Relaxed structures from a DFT study of Sn(tBu)(NMe2)3 adsorbed on bare Cu(111)

They can include metastable forms and reference structures, such as a clean host or a free molecule. Learned potentials proposed many of the starting structures, and made any amorphous part.

A slab (C10Cu108H27N3Sn), relaxed in r2SCAN+rVV10 with the first 54 atoms held:
149
Lattice="13.0813 0 0 -6.5407 11.3288 0 0 0 30" pbc="T T F"
Cu 2.907 0 5
Cu 7.267 0 5
Cu 11.628 0 5
Cu 0.727 1.259 5
Cu 5.087 1.259 5
Cu 9.448 1.259 5
Cu -1.454 2.518 5
Cu 2.907 2.518 5
Cu 7.267 2.518 5
Cu 0.727 3.776 5
Cu 5.087 3.776 5
Cu 9.448 3.776 5
Cu -1.454 5.035 5
Cu 2.907 5.035 5
Cu 7.267 5.035 5
Cu -3.634 6.294 5
Cu 0.727 6.294 5
Cu 5.087 6.294 5
Cu -1.454 7.553 5
Cu 2.907 7.553 5
Cu 7.267 7.553 5
Cu -3.634 8.811 5
Cu 0.727 8.811 5
Cu 5.087 8.811 5
Cu -5.814 10.07 5
Cu -1.454 10.07 5
Cu 2.907 10.07 5
Cu 1.454 0 7.056
Cu 5.814 0 7.056
Cu 10.174 0 7.056
Cu -0.727 1.259 7.056
Cu 3.634 1.259 7.056
Cu 7.994 1.259 7.056
Cu 1.454 2.518 7.056
Cu 5.814 2.518 7.056
Cu 10.174 2.518 7.056
Cu -0.727 3.776 7.056
Cu 3.634 3.776 7.056
Cu 7.994 3.776 7.056
Cu -2.907 5.035 7.056
Cu 1.454 5.035 7.056
Cu 5.814 5.035 7.056
Cu -0.727 6.294 7.056
Cu 3.634 6.294 7.056
Cu 7.994 6.294 7.056
Cu -2.907 7.553 7.056
Cu 1.454 7.553 7.056
Cu 5.814 7.553 7.056
Cu -5.087 8.811 7.056
Cu -0.727 8.811 7.056
Cu 3.634 8.811 7.056
Cu -2.907 10.07 7.056
Cu 1.454 10.07 7.056
Cu 5.814 10.07 7.056
Cu 2.178 1.243 9.096
Cu 6.541 1.226 9.126
Cu 10.896 1.243 9.083
Cu -0.008 2.501 9.088
Cu 4.352 2.503 9.084
Cu 8.714 2.5 9.078
Cu -2.174 3.784 9.115
Cu 2.174 3.766 9.088
Cu 6.525 3.762 9.081
Cu -0.021 5.02 9.103
Cu 4.355 5.028 9.088
Cu 8.713 5.02 9.079
Cu -2.176 6.292 9.148
Cu 2.174 6.282 9.081
Cu 6.528 6.285 9.091
Cu 4.352 7.545 9.093
Cu 8.709 7.545 9.081
Cu -0.034 7.55 9.143
Cu 2.148 8.796 9.107
Cu 6.532 8.803 9.091
Cu -4.363 10.055 9.092
Cu 0.005 10.082 9.131
Cu 4.351 10.059 9.087
Cu -2.181 11.287 9.104
Cu 2.15 11.314 9.131
Cu 6.539 11.315 9.092
Cu -2.169 8.768 9.154
Cu 0.72 1.232 11.132
Cu 5.048 1.244 11.094
Cu 9.476 1.268 11.103
Cu 2.894 2.499 11.129
Cu 7.254 2.547 11.095
Cu 11.632 2.486 11.127
Cu 0.734 3.73 11.108
Cu 9.415 3.749 11.098
Cu 5.063 3.761 11.12
Cu 2.911 5.007 11.126
Cu 7.221 5.024 11.122
Cu 0.778 6.267 11.075
Cu 5.065 6.28 11.138
Cu 9.348 6.285 11.076
Cu 2.904 7.539 11.12
Cu 7.225 7.547 11.134
Cu -3.676 8.788 11.125
Cu 5.077 8.795 11.135
Cu 2.919 10.042 11.101
Cu 7.247 10.053 11.132
Cu -3.649 11.302 11.123
Cu 5.087 11.309 11.123
Cu -1.481 4.977 11.211
Cu 0.696 8.808 11.185
Cu -1.464 10.016 11.17
Cu 7.297 0.062 11.344
Cu -1.488 7.501 11.462
N -1.518 6.024 12.881
H 0.591 6.014 13.183
H 9.455 6.057 13.214
H 2.23 8.318 13.34
H -3.583 10.814 13.342
N 7.415 0.317 13.404
H 5.819 1.692 13.627
H 7.428 2.427 13.594
Sn -0.415 9.851 13.587
H 2.702 10.586 13.568
C -2.691 5.8 13.731
C -0.343 5.827 13.733
H 9.379 1.009 13.763
H 3.813 0.936 13.896
C 6.855 1.554 13.948
C 8.748 0.136 13.986
H 10.318 4.749 14.044
H -0.296 4.797 14.115
C -3.147 11.309 14.221
H -3.219 8.622 14.323
C 2.064 8.179 14.416
H -2.64 6.419 14.634
H -0.359 6.524 14.579
H 2.108 7.096 14.614
N 0.809 8.748 14.834
H 2.556 0.203 14.897
H 2.921 8.637 14.937
C -2.149 10.411 14.932
H 6.894 1.56 15.045
H 8.696 0.016 15.077
C -2.851 9.092 15.241
H -2.218 8.37 15.758
H -3.724 9.283 15.881
H 5.11 0.836 15.996
C 0.566 8.443 16.225
C -1.68 11.124 16.201
H 0.657 7.361 16.414
H -0.425 8.745 16.547
H -0.82 10.665 16.687
H 1.298 8.939 16.883
H -2.504 11.129 16.928

A slab (C10Cu108H27N3Sn), relaxed in r2SCAN+rVV10 with the first 54 atoms held:
149
Lattice="13.0813 0 0 -6.5407 11.3288 0 0 0 30" pbc="T T F"
Cu 2.907 0 5
Cu 7.267 0 5
Cu 11.628 0 5
Cu 0.727 1.259 5
Cu 5.087 1.259 5
Cu 9.448 1.259 5
Cu -1.454 2.518 5
Cu 2.907 2.518 5
Cu 7.267 2.518 5
Cu 0.727 3.776 5
Cu 5.087 3.776 5
Cu 9.448 3.776 5
Cu -1.454 5.035 5
Cu 2.907 5.035 5
Cu 7.267 5.035 5
Cu -3.634 6.294 5
Cu 0.727 6.294 5
Cu 5.087 6.294 5
Cu -1.454 7.553 5
Cu 2.907 7.553 5
Cu 7.267 7.553 5
Cu -3.634 8.811 5
Cu 0.727 8.811 5
Cu 5.087 8.811 5
Cu -5.814 10.07 5
Cu -1.454 10.07 5
Cu 2.907 10.07 5
Cu 1.454 0 7.056
Cu 5.814 0 7.056
Cu 10.174 0 7.056
Cu -0.727 1.259 7.056
Cu 3.634 1.259 7.056
Cu 7.994 1.259 7.056
Cu 1.454 2.518 7.056
Cu 5.814 2.518 7.056
Cu 10.174 2.518 7.056
Cu -0.727 3.776 7.056
Cu 3.634 3.776 7.056
Cu 7.994 3.776 7.056
Cu -2.907 5.035 7.056
Cu 1.454 5.035 7.056
Cu 5.814 5.035 7.056
Cu -0.727 6.294 7.056
Cu 3.634 6.294 7.056
Cu 7.994 6.294 7.056
Cu -2.907 7.553 7.056
Cu 1.454 7.553 7.056
Cu 5.814 7.553 7.056
Cu -5.087 8.811 7.056
Cu -0.727 8.811 7.056
Cu 3.634 8.811 7.056
Cu -2.907 10.07 7.056
Cu 1.454 10.07 7.056
Cu 5.814 10.07 7.056
Cu 6.531 1.24 9.09
Cu 10.887 1.242 9.085
Cu 2.17 1.25 9.09
Cu -0.01 2.501 9.082
Cu 4.353 2.503 9.091
Cu 8.714 2.503 9.082
Cu -2.173 3.789 9.125
Cu 2.179 3.767 9.081
Cu 6.534 3.754 9.08
Cu -0.035 5.025 9.123
Cu 4.358 5.022 9.09
Cu 8.73 5.043 9.124
Cu 2.172 6.282 9.083
Cu 6.531 6.283 9.082
Cu -0.037 7.541 9.124
Cu 4.355 7.541 9.094
Cu 8.727 7.512 9.123
Cu -2.177 8.774 9.123
Cu 2.178 8.795 9.085
Cu 6.533 8.805 9.086
Cu -4.369 10.056 9.083
Cu -0.003 10.058 9.081
Cu 4.352 10.056 9.094
Cu -2.195 11.319 9.08
Cu 2.173 11.313 9.093
Cu 6.53 11.317 9.094
Cu -2.188 6.281 9.328
Cu 0.719 1.228 11.134
Cu 9.434 1.232 11.133
Cu 5.078 1.251 11.134
Cu 2.905 2.491 11.134
Cu 7.252 2.488 11.119
Cu 11.623 2.456 11.096
Cu 0.749 3.724 11.076
Cu 9.432 3.731 11.086
Cu 5.066 3.751 11.132
Cu 2.907 5.016 11.118
Cu 7.211 5.002 11.075
Cu 0.739 6.284 11.086
Cu 5.064 6.275 11.135
Cu 2.903 7.535 11.133
Cu 7.216 7.548 11.096
Cu -3.664 8.809 11.086
Cu 0.75 8.82 11.097
Cu 5.066 8.797 11.138
Cu -1.452 10.098 11.076
Cu 2.904 10.057 11.138
Cu 7.25 10.056 11.132
Cu -3.651 11.318 11.119
Cu 0.723 11.319 11.136
Cu 5.075 11.299 11.136
Cu -1.435 4.961 11.387
Cu 9.374 6.277 11.387
Cu -1.43 7.589 11.388
H 0.796 3.787 13.494
H 8.749 4.05 13.485
H 7.237 4.937 13.499
H 0.805 5.54 13.482
H -3.05 9.243 13.477
H -1.526 10.111 13.507
H -1.083 2.538 13.648
N -1.12 4.64 13.608
N 8.936 6.168 13.609
H 7.099 7.19 13.642
N -1.309 8.025 13.614
H 0.492 9.107 13.657
H 10.399 3.217 13.908
C 0.319 4.675 13.932
C 8.246 4.905 13.935
H 0.703 7.383 13.916
H -4.593 8.233 13.908
C -2.061 9.252 13.936
C -1.628 3.357 14.135
C 8.08 7.251 14.132
C 0.055 8.225 14.142
Sn -2.192 6.277 14.377
H 0.513 4.657 15.011
H 8.135 4.747 15.015
H -2.153 9.425 15.016
H -1.471 3.265 15.219
H 7.917 7.16 15.216
H 0.054 8.406 15.227
C -2.192 6.274 16.617
H 9.928 4.306 16.749
H -0.008 6.426 16.75
H -3.417 8.09 16.751
H -0.625 4.772 16.868
H 8.804 5.668 16.869
H -1.676 8.383 16.87
C 9.808 5.324 17.125
C -0.829 5.813 17.125
C -2.474 7.685 17.126
H 9.866 5.278 18.221
H -0.819 5.885 18.221
H -2.542 7.657 18.222

A slab (C10Cu108H27N3Sn), relaxed in r2SCAN+rVV10 with the first 54 atoms held:
149
Lattice="13.0813 0 0 -6.5407 11.3288 0 0 0 30" pbc="T T F"
Cu 2.907 0 5
Cu 7.267 0 5
Cu 11.628 0 5
Cu 0.727 1.259 5
Cu 5.087 1.259 5
Cu 9.448 1.259 5
Cu -1.454 2.518 5
Cu 2.907 2.518 5
Cu 7.267 2.518 5
Cu 0.727 3.776 5
Cu 5.087 3.776 5
Cu 9.448 3.776 5
Cu -1.454 5.035 5
Cu 2.907 5.035 5
Cu 7.267 5.035 5
Cu -3.634 6.294 5
Cu 0.727 6.294 5
Cu 5.087 6.294 5
Cu -1.454 7.553 5
Cu 2.907 7.553 5
Cu 7.267 7.553 5
Cu -3.634 8.811 5
Cu 0.727 8.811 5
Cu 5.087 8.811 5
Cu -5.814 10.07 5
Cu -1.454 10.07 5
Cu 2.907 10.07 5
Cu 1.454 0 7.056
Cu 5.814 0 7.056
Cu 10.174 0 7.056
Cu -0.727 1.259 7.056
Cu 3.634 1.259 7.056
Cu 7.994 1.259 7.056
Cu 1.454 2.518 7.056
Cu 5.814 2.518 7.056
Cu 10.174 2.518 7.056
Cu -0.727 3.776 7.056
Cu 3.634 3.776 7.056
Cu 7.994 3.776 7.056
Cu -2.907 5.035 7.056
Cu 1.454 5.035 7.056
Cu 5.814 5.035 7.056
Cu -0.727 6.294 7.056
Cu 3.634 6.294 7.056
Cu 7.994 6.294 7.056
Cu -2.907 7.553 7.056
Cu 1.454 7.553 7.056
Cu 5.814 7.553 7.056
Cu -5.087 8.811 7.056
Cu -0.727 8.811 7.056
Cu 3.634 8.811 7.056
Cu -2.907 10.07 7.056
Cu 1.454 10.07 7.056
Cu 5.814 10.07 7.056
Cu 6.523 1.243 9.104
Cu 10.893 1.242 9.077
Cu 2.175 1.252 9.077
Cu -0.009 2.51 9.077
Cu 4.371 2.481 9.121
Cu 8.716 2.503 9.074
Cu -2.177 3.783 9.12
Cu 2.18 3.775 9.07
Cu 6.535 3.763 9.082
Cu -0.031 5.037 9.124
Cu 4.355 5.021 9.085
Cu 8.724 5.047 9.131
Cu 2.167 6.286 9.091
Cu 6.53 6.279 9.088
Cu -0.023 7.544 9.091
Cu 4.348 7.539 9.095
Cu 8.733 7.522 9.125
Cu 2.166 8.798 9.095
Cu 6.531 8.797 9.079
Cu -4.369 10.049 9.075
Cu -0.035 10.052 9.141
Cu 4.353 10.052 9.092
Cu -2.178 11.31 9.138
Cu 2.176 11.31 9.078
Cu 6.527 11.317 9.083
Cu -2.202 6.266 9.214
Cu -2.165 8.819 9.155
Cu 0.695 1.239 11.117
Cu 9.453 1.241 11.113
Cu 11.62 2.448 11.091
Cu 2.888 2.516 11.099
Cu 7.269 2.521 11.104
Cu 0.758 3.729 11.076
Cu 9.421 3.74 11.092
Cu 5.07 3.771 11.131
Cu 2.904 5.026 11.115
Cu 7.214 5.01 11.114
Cu 0.741 6.303 11.113
Cu 5.062 6.278 11.136
Cu 2.902 7.538 11.141
Cu 7.203 7.549 11.093
Cu -3.659 8.828 11.099
Cu 0.741 8.803 11.141
Cu 5.062 8.794 11.137
Cu 2.914 10.046 11.134
Cu 7.224 10.049 11.111
Cu -3.73 11.321 11.068
Cu 0.792 11.316 11.079
Cu 5.072 11.298 11.134
Cu 5.082 1.276 11.231
Cu -1.429 7.582 11.178
Cu -1.414 4.92 11.313
Cu 9.352 6.289 11.352
Cu -1.481 10.101 11.4
N 5.076 0.162 12.892
H 7.183 0.085 13.205
H 2.965 0.235 13.191
N -1.119 4.616 13.42
H 0.737 3.597 13.504
H 0.87 5.362 13.507
N 9.141 6.482 13.472
Sn -1.765 6.694 13.5
H 10.237 3.401 13.611
H 7.498 7.82 13.57
H -3.997 8.609 13.571
C 6.256 0.326 13.744
C 3.903 0.431 13.73
H 8.694 4.425 13.717
H -1.32 2.568 13.846
C 0.271 4.524 13.877
C 8.532 7.734 13.937
C -1.851 3.51 14.041
H 7.34 5.514 13.95
H 6.348 1.359 14.111
H 3.877 1.48 14.059
C 8.416 5.391 14.13
H -0.327 10.989 14.618
H -2.644 11.128 14.628
H 0.678 8.291 14.661
H -1.654 9.413 14.935
H 0.336 4.502 14.974
H 8.496 7.776 15.035
H -1.937 3.63 15.13
H 8.578 5.383 15.218
H 0.954 6.698 15.372
C -1.117 7.4 15.53
C 0.39 7.624 15.48
C -1.804 8.734 15.777
H -2.876 8.633 15.944
H 0.714 8.098 16.417
H -1.013 5.422 16.453
H -2.582 6.218 16.63
C -1.503 6.386 16.597
H -1.373 9.213 16.667
H -1.201 6.759 17.586

A slab (C10Cu108H27N3Sn), relaxed in r2SCAN+rVV10 with the first 54 atoms held:
149
Lattice="13.0813 0 0 -6.5407 11.3288 0 0 0 30" pbc="T T F"
Cu 2.907 0 5
Cu 7.267 0 5
Cu 11.628 0 5
Cu 0.727 1.259 5
Cu 5.087 1.259 5
Cu 9.448 1.259 5
Cu -1.454 2.518 5
Cu 2.907 2.518 5
Cu 7.267 2.518 5
Cu 0.727 3.776 5
Cu 5.087 3.776 5
Cu 9.448 3.776 5
Cu -1.454 5.035 5
Cu 2.907 5.035 5
Cu 7.267 5.035 5
Cu -3.634 6.294 5
Cu 0.727 6.294 5
Cu 5.087 6.294 5
Cu -1.454 7.553 5
Cu 2.907 7.553 5
Cu 7.267 7.553 5
Cu -3.634 8.811 5
Cu 0.727 8.811 5
Cu 5.087 8.811 5
Cu -5.814 10.07 5
Cu -1.454 10.07 5
Cu 2.907 10.07 5
Cu 1.454 0 7.056
Cu 5.814 0 7.056
Cu 10.174 0 7.056
Cu -0.727 1.259 7.056
Cu 3.634 1.259 7.056
Cu 7.994 1.259 7.056
Cu 1.454 2.518 7.056
Cu 5.814 2.518 7.056
Cu 10.174 2.518 7.056
Cu -0.727 3.776 7.056
Cu 3.634 3.776 7.056
Cu 7.994 3.776 7.056
Cu -2.907 5.035 7.056
Cu 1.454 5.035 7.056
Cu 5.814 5.035 7.056
Cu -0.727 6.294 7.056
Cu 3.634 6.294 7.056
Cu 7.994 6.294 7.056
Cu -2.907 7.553 7.056
Cu 1.454 7.553 7.056
Cu 5.814 7.553 7.056
Cu -5.087 8.811 7.056
Cu -0.727 8.811 7.056
Cu 3.634 8.811 7.056
Cu -2.907 10.07 7.056
Cu 1.454 10.07 7.056
Cu 5.814 10.07 7.056
Cu 2.175 1.244 9.085
Cu 6.527 1.24 9.082
Cu 10.895 1.249 9.093
Cu -0.007 2.507 9.095
Cu 4.366 2.522 9.115
Cu 8.712 2.506 9.087
Cu 2.176 3.76 9.093
Cu 6.529 3.778 9.14
Cu 10.897 3.767 9.084
Cu -0.002 5.025 9.094
Cu 4.359 5.006 9.103
Cu 8.687 5.018 9.12
Cu -2.191 6.279 9.088
Cu 2.179 6.282 9.094
Cu 6.546 6.271 9.135
Cu -0.006 7.539 9.09
Cu 4.36 7.545 9.098
Cu -4.366 7.562 9.146
Cu -2.216 8.796 9.141
Cu 2.172 8.801 9.092
Cu 6.526 8.794 9.065
Cu -4.365 10.033 9.134
Cu -0.009 10.051 9.088
Cu 4.361 10.054 9.109
Cu -2.19 11.314 9.088
Cu 2.174 11.313 9.095
Cu 6.535 11.311 9.092
Cu 2.897 0.003 11.108
Cu 0.717 1.244 11.124
Cu 5.08 1.226 11.115
Cu 9.443 1.231 11.129
Cu 7.277 2.441 11.088
Cu 2.886 2.498 11.123
Cu 11.625 2.5 11.133
Cu 9.469 3.733 11.107
Cu 0.715 3.756 11.135
Cu -1.451 5.008 11.126
Cu 2.872 5.015 11.118
Cu 0.722 6.273 11.14
Cu 5.033 6.295 11.094
Cu 9.46 6.26 11.104
Cu -1.434 7.516 11.117
Cu 2.884 7.543 11.131
Cu 7.229 7.565 11.143
Cu 0.718 8.788 11.135
Cu 2.892 10.048 11.138
Cu -1.438 10.06 11.117
Cu 7.222 10.065 11.107
Cu 0.725 11.292 11.136
Cu 5.06 11.325 11.131
Cu 5.071 8.803 11.173
Cu 5.071 3.749 11.257
Cu 7.296 5.022 11.273
Cu -3.611 8.794 11.37
C 5.589 4.132 13.158
N 6.897 4.796 13.263
H 11.709 0.255 13.532
N -3.659 8.789 13.489
Sn 7.254 9.137 13.495
H 1.102 1.052 13.553
H 8.017 3.055 13.616
H 4.801 4.742 13.597
H 6.792 5.76 13.638
H 4.608 7.657 13.643
H -3.173 10.839 13.643
H 5.615 3.159 13.652
H -3.796 6.695 13.704
H -2.143 7.33 13.673
H -1.807 9.739 13.842
C -3.164 7.524 14.032
C 7.863 4.042 14.066
H 8.825 4.556 14.073
C -2.873 9.88 14.07
N 6.509 7.438 14.547
C 1.059 0.776 14.616
C 5.053 7.418 14.617
C 5.291 11.203 14.555
H 4.619 10.349 14.672
H 4.701 6.418 14.908
C 6.746 10.873 14.863
H 2.082 0.659 14.975
H 0.62 1.633 15.144
H 7.504 3.908 15.093
H -3.126 7.537 15.13
H 11.485 0.67 15.229
H -2.984 9.924 15.164
H 4.644 8.121 15.361
C 7.049 7.047 15.843
H 8.132 7.139 15.869
H 6.799 5.995 16.044
C 6.883 10.415 16.31
H -5.192 10.061 16.549
H 6.173 9.624 16.553
H 6.638 7.627 16.681
H -6.414 11.26 16.979

The free adsorbate (C10H27N3Sn), relaxed in r2SCAN+rVV10:
41
C10H27N3Sn
Sn 0 0 -0.326
C -1.398 -0.363 2.37
C 0.001 -0.001 1.882
C 1.014 -1.032 2.369
C 0.387 1.391 2.371
H -1.688 -1.373 2.071
H -1.429 -0.328 3.468
H -2.156 0.331 1.999
H 2.033 -0.777 2.07
H 0.998 -1.078 3.466
H 0.791 -2.035 1.995
H 0.435 1.398 3.469
H -0.343 2.147 2.073
H 1.367 1.7 1.998
C 2.941 0.626 -0.563
N 1.645 0.868 -1.155
C 1.538 2.188 -1.74
H 3.73 0.735 -1.32
H 3.006 -0.393 -0.173
H 3.191 1.32 0.26
H 0.544 2.33 -2.167
H 2.272 2.303 -2.549
H 1.725 3.001 -1.017
C -2.013 2.235 -0.561
N -1.574 0.992 -1.154
C -2.663 0.24 -1.741
H -2.739 2.104 0.261
H -2.501 2.865 -1.317
H -1.163 2.8 -0.17
H -3.461 -0.005 -1.019
H -2.289 -0.691 -2.169
H -3.13 0.819 -2.549
C 1.125 -2.425 -1.741
N -0.072 -1.858 -1.156
C -0.93 -2.859 -0.564
H 1.745 -1.635 -2.168
H 0.858 -3.119 -2.55
H 1.735 -2.993 -1.017
H -0.455 -3.423 0.258
H -1.846 -2.406 -0.175
H -1.231 -3.597 -1.321

A slab (C10Cu108H27N3Sn), relaxed in rev-vdW-DF2 with the first 54 atoms held:
149
Lattice="13.2553 0 0 -6.6277 11.4794 0 0 0 30.399" pbc="T T F"
Cu 2.946 0 5.066
Cu 7.364 0 5.066
Cu 11.783 0 5.066
Cu 0.737 1.276 5.066
Cu 5.155 1.276 5.066
Cu 9.574 1.276 5.066
Cu -1.473 2.551 5.066
Cu 2.946 2.551 5.066
Cu 7.364 2.551 5.066
Cu 0.737 3.826 5.066
Cu 5.155 3.826 5.066
Cu 9.574 3.826 5.066
Cu -1.473 5.102 5.066
Cu 2.946 5.102 5.066
Cu 7.364 5.102 5.066
Cu -3.682 6.378 5.066
Cu 0.737 6.378 5.066
Cu 5.155 6.378 5.066
Cu -1.473 7.654 5.066
Cu 2.946 7.654 5.066
Cu 7.364 7.654 5.066
Cu -3.682 8.928 5.066
Cu 0.737 8.928 5.066
Cu 5.155 8.928 5.066
Cu -5.891 10.204 5.066
Cu -1.473 10.204 5.066
Cu 2.946 10.204 5.066
Cu 1.473 0 7.15
Cu 5.891 0 7.15
Cu 10.309 0 7.15
Cu -0.737 1.276 7.15
Cu 3.682 1.276 7.15
Cu 8.1 1.276 7.15
Cu 1.473 2.551 7.15
Cu 5.891 2.551 7.15
Cu 10.309 2.551 7.15
Cu -0.737 3.826 7.15
Cu 3.682 3.826 7.15
Cu 8.1 3.826 7.15
Cu -2.946 5.102 7.15
Cu 1.473 5.102 7.15
Cu 5.891 5.102 7.15
Cu -0.737 6.378 7.15
Cu 3.682 6.378 7.15
Cu 8.1 6.378 7.15
Cu -2.946 7.654 7.15
Cu 1.473 7.654 7.15
Cu 5.891 7.654 7.15
Cu -5.155 8.928 7.15
Cu -0.737 8.928 7.15
Cu 3.682 8.928 7.15
Cu -2.946 10.204 7.15
Cu 1.473 10.204 7.15
Cu 5.891 10.204 7.15
Cu 2.197 1.256 9.208
Cu 6.615 1.258 9.204
Cu 11.034 1.259 9.206
Cu -0.015 2.533 9.204
Cu 4.405 2.537 9.211
Cu 8.829 2.532 9.207
Cu 2.199 3.811 9.204
Cu 6.615 3.804 9.211
Cu -0.04 5.09 9.248
Cu 4.413 5.084 9.21
Cu 8.827 5.086 9.202
Cu -2.202 6.347 9.243
Cu 2.196 6.359 9.203
Cu 6.619 6.358 9.204
Cu 4.408 7.637 9.207
Cu -0.007 7.658 9.245
Cu -2.239 8.902 9.243
Cu 6.62 8.913 9.205
Cu -0.001 10.158 9.249
Cu 4.408 10.184 9.206
Cu -2.217 11.46 9.204
Cu 2.2 11.458 9.206
Cu 6.62 11.461 9.205
Cu -2.207 3.839 9.266
Cu -4.408 7.658 9.251
Cu 2.167 8.907 9.264
Cu -4.41 10.16 9.262
Cu 7.362 0.005 11.241
Cu 0.74 3.773 11.24
Cu 0.756 6.343 11.24
Cu 9.534 6.325 11.238
Cu 7.317 7.623 11.241
Cu -1.498 10.212 11.242
Cu 2.928 0.002 11.263
Cu 0.72 1.244 11.276
Cu 5.139 1.262 11.273
Cu 9.562 1.252 11.278
Cu 2.936 2.528 11.285
Cu 7.342 2.529 11.286
Cu 11.768 2.5 11.261
Cu 5.139 3.799 11.289
Cu 9.533 3.784 11.262
Cu 2.941 5.068 11.27
Cu 7.337 5.068 11.273
Cu 5.139 6.342 11.283
Cu -1.488 7.629 11.265
Cu 2.957 7.612 11.262
Cu 5.136 8.904 11.276
Cu 2.952 10.19 11.262
Cu 7.329 10.187 11.261
Cu 5.14 11.452 11.286
Cu -1.491 5.08 11.54
Cu -3.693 8.904 11.54
Cu 0.722 8.9 11.542
N -1.388 5.195 13.604
N -3.646 8.759 13.607
N 0.577 8.933 13.606
H -0.046 3.538 13.66
H 0.734 5.139 13.732
H 8.498 6.95 13.733
H 7.503 8.428 13.665
H -0.431 10.801 13.735
H 1.346 10.922 13.673
H 1.793 7.226 13.949
Sn -1.487 7.631 13.871
H 10.681 3.456 13.955
H 9.782 4.992 13.95
H 2.676 8.772 13.956
H -4.557 10.657 13.954
H -2.776 10.665 13.952
C -0.146 4.566 14.071
C 8.443 7.999 14.074
C 0.502 10.322 14.077
C -2.522 4.524 14.251
C 1.724 8.284 14.251
C -3.66 10.077 14.252
H -0.105 4.474 15.169
H 8.344 8.007 15.172
H 0.555 10.4 15.176
H -2.441 4.554 15.355
H 1.659 8.337 15.355
H -3.676 9.994 15.356
C -1.487 7.629 16.219
H -3.337 6.418 16.291
H 0.486 6.631 16.292
H -1.609 9.836 16.295
H -0.899 5.557 16.606
H -3.575 8.155 16.608
H 0.013 9.172 16.612
C -0.514 6.575 16.743
C -2.886 7.312 16.743
C -1.061 8.997 16.746
H -0.39 6.724 17.835
H -2.818 7.129 17.834
H -1.254 9.028 17.837

A slab (C10Cu108H27N3Sn), relaxed in vdW-DF2 with the first 54 atoms held:
149
Lattice="13.7917 0 0 -6.8958 11.9439 0 0 0 31.629" pbc="T T F"
Cu 3.065 0 5.271
Cu 7.662 0 5.271
Cu 12.259 0 5.271
Cu 0.766 1.327 5.271
Cu 5.363 1.327 5.271
Cu 9.961 1.327 5.271
Cu -1.533 2.655 5.271
Cu 3.065 2.655 5.271
Cu 7.662 2.655 5.271
Cu 0.767 3.981 5.271
Cu 5.363 3.981 5.271
Cu 9.961 3.981 5.271
Cu -1.533 5.308 5.271
Cu 3.065 5.308 5.271
Cu 7.662 5.308 5.271
Cu -3.831 6.636 5.271
Cu 0.766 6.636 5.271
Cu 5.363 6.636 5.271
Cu -1.533 7.963 5.271
Cu 3.065 7.963 5.271
Cu 7.662 7.963 5.271
Cu -3.831 9.289 5.271
Cu 0.767 9.289 5.271
Cu 5.363 9.289 5.271
Cu -6.13 10.617 5.271
Cu -1.533 10.617 5.271
Cu 3.065 10.617 5.271
Cu 1.533 0 7.439
Cu 6.13 0 7.439
Cu 10.726 0 7.439
Cu -0.766 1.327 7.439
Cu 3.831 1.327 7.439
Cu 8.428 1.327 7.439
Cu 1.533 2.655 7.439
Cu 6.13 2.655 7.439
Cu 10.726 2.655 7.439
Cu -0.766 3.981 7.439
Cu 3.831 3.981 7.439
Cu 8.428 3.981 7.439
Cu -3.065 5.308 7.439
Cu 1.533 5.308 7.439
Cu 6.13 5.308 7.439
Cu -0.767 6.636 7.439
Cu 3.831 6.636 7.439
Cu 8.428 6.636 7.439
Cu -3.065 7.963 7.439
Cu 1.533 7.963 7.439
Cu 6.13 7.963 7.439
Cu -5.363 9.289 7.439
Cu -0.767 9.289 7.439
Cu 3.831 9.289 7.439
Cu -3.065 10.617 7.439
Cu 1.533 10.617 7.439
Cu 6.13 10.617 7.439
Cu 2.279 1.299 9.572
Cu 6.875 1.301 9.569
Cu 11.474 1.302 9.573
Cu -0.023 2.628 9.57
Cu 4.578 2.63 9.581
Cu 9.182 2.624 9.572
Cu 2.285 3.958 9.568
Cu 6.879 3.95 9.581
Cu -0.054 5.289 9.619
Cu 4.586 5.282 9.579
Cu 9.181 5.284 9.564
Cu -2.287 6.601 9.643
Cu 2.277 6.61 9.565
Cu 6.882 6.604 9.567
Cu 4.583 7.94 9.571
Cu -4.587 7.966 9.626
Cu -0.023 7.965 9.647
Cu -2.335 9.241 9.642
Cu 2.239 9.257 9.645
Cu 6.885 9.267 9.57
Cu -4.587 10.554 9.642
Cu -0.004 10.553 9.623
Cu 4.581 10.587 9.573
Cu -2.313 11.914 9.566
Cu 2.285 11.912 9.573
Cu 6.884 11.918 9.573
Cu -2.297 3.997 9.652
Cu 3.036 0 11.708
Cu 0.742 1.282 11.737
Cu 5.34 1.304 11.734
Cu 9.941 1.29 11.739
Cu 3.047 2.62 11.745
Cu 7.628 2.619 11.748
Cu 12.238 2.583 11.717
Cu 0.765 3.908 11.682
Cu 9.901 3.918 11.71
Cu 3.055 5.257 11.731
Cu 7.622 5.261 11.733
Cu 0.789 6.572 11.681
Cu 5.34 6.584 11.744
Cu 9.895 6.566 11.679
Cu 3.079 7.902 11.706
Cu 7.597 7.918 11.683
Cu 5.336 9.251 11.736
Cu -1.561 10.629 11.682
Cu 3.069 10.593 11.716
Cu 7.612 10.589 11.714
Cu 0.759 11.942 11.685
Cu 5.341 11.903 11.746
Cu 5.339 3.94 11.75
Cu -1.557 7.926 11.784
Cu -1.57 5.252 12.112
Cu 0.77 9.249 12.11
Cu -3.868 9.273 12.108
N -1.506 5.39 14.229
N -3.789 9.151 14.224
N 0.628 9.238 14.224
H -0.217 3.685 14.407
H 0.613 5.248 14.401
H 8.824 7.384 14.396
H 7.882 8.883 14.398
H -0.299 11.149 14.402
H 1.471 11.203 14.402
Sn -1.558 7.931 14.531
H 11.009 3.706 14.615
H 10.184 5.272 14.559
H 1.772 7.471 14.553
H 2.724 8.962 14.606
H -2.844 11.031 14.556
H -4.612 11.098 14.605
C 8.817 8.42 14.746
C 0.599 10.63 14.749
C -0.281 4.727 14.752
C -2.69 4.77 14.879
C 1.755 8.516 14.872
C -3.738 10.488 14.874
H -0.264 4.705 15.846
H 8.786 8.418 15.84
H 0.614 10.654 15.843
H -2.622 4.828 15.974
H 1.673 8.547 15.967
H -3.726 10.401 15.969
H -3.396 6.708 17.047
H 0.425 6.963 17.049
C -1.559 7.938 16.981
H -1.704 10.145 17.035
H -0.933 5.868 17.34
H -3.666 8.432 17.332
H -0.079 9.516 17.334
C -0.567 6.882 17.498
C -2.972 7.609 17.494
C -1.14 9.328 17.49
H -0.444 7.012 18.585
H -2.924 7.441 18.582
H -1.317 9.377 18.576
